Computed properties of Cs4SnTe4 (P-43m)

Cs4SnTe4 was derived from Cs4SnS4 (P-43m; itself a randomly generated crystal) by replacing S by Te.

Structure relaxed by PBEsol in the program VASP. Also run on that structure: the hybrid HSE06 (VASP) and r2SCAN (VASP). Relaxed separately: the machine-learned potential PET-OMAD-S.

Computing times, on virtual CPUs of a shared server
Method | k-points | Work | Runs | Total CPU time
PBEsol (VASP) | 4×4×4 | 5 cells of 9 atoms, relaxed | 60 | 80 min
r2SCAN (VASP) | 4×4×4 | 5 cells of 9 atoms, fixed geometry | 12 | 32 min
HSE06 (VASP) | 2×2×2 | 5 cells of 9 atoms, fixed geometry | 5 | 22 min
PET-OMAD-S | n/a | 5 cells of 9 atoms, relaxed, some with phonons and elastic constants | 186 | 2.3 min
This crystal was computed as one of a series. A total includes any relaxation, mostly from another method's geometry, and further runs for band edges, spin states, other properties or references, whose cells and meshes can differ.

Spin-orbit coupling is left out of the properties listed below, though the crystal holds Te.

The crystal is cubic, P-43m (No. 215), with a = 7.605 Å. Its sites are Te 4e (0.290, 0.290, 0.290); Sn 1b (1/2, 1/2, 1/2); Cs 4e (0.217, 0.217, 0.783).

Property | Method and value
Band gap (eV) | PBEsol gives 1.24, HSE06 gives 2.09, r2SCAN gives 1.62
Formation energy (eV/atom) | PBEsol gives −0.814, PET-OMAD-S gives −0.823
Volume per atom (Å³) | PBEsol gives 48.87, PET-OMAD-S gives 48.99
Bulk modulus (GPa) | PET-OMAD-S gives 9
Harmonic-mean electron mass (m_e) | PBEsol gives 1.052
Harmonic-mean hole mass (m_e) | PBEsol gives 4.33

In PBEsol the gap is indirect; the valence edge is mainly Te p; the conduction edge is mainly Te p and Sn s.

At 0 K, PET-OMAD-S finds no imaginary vibration in a supercell of 72 atoms.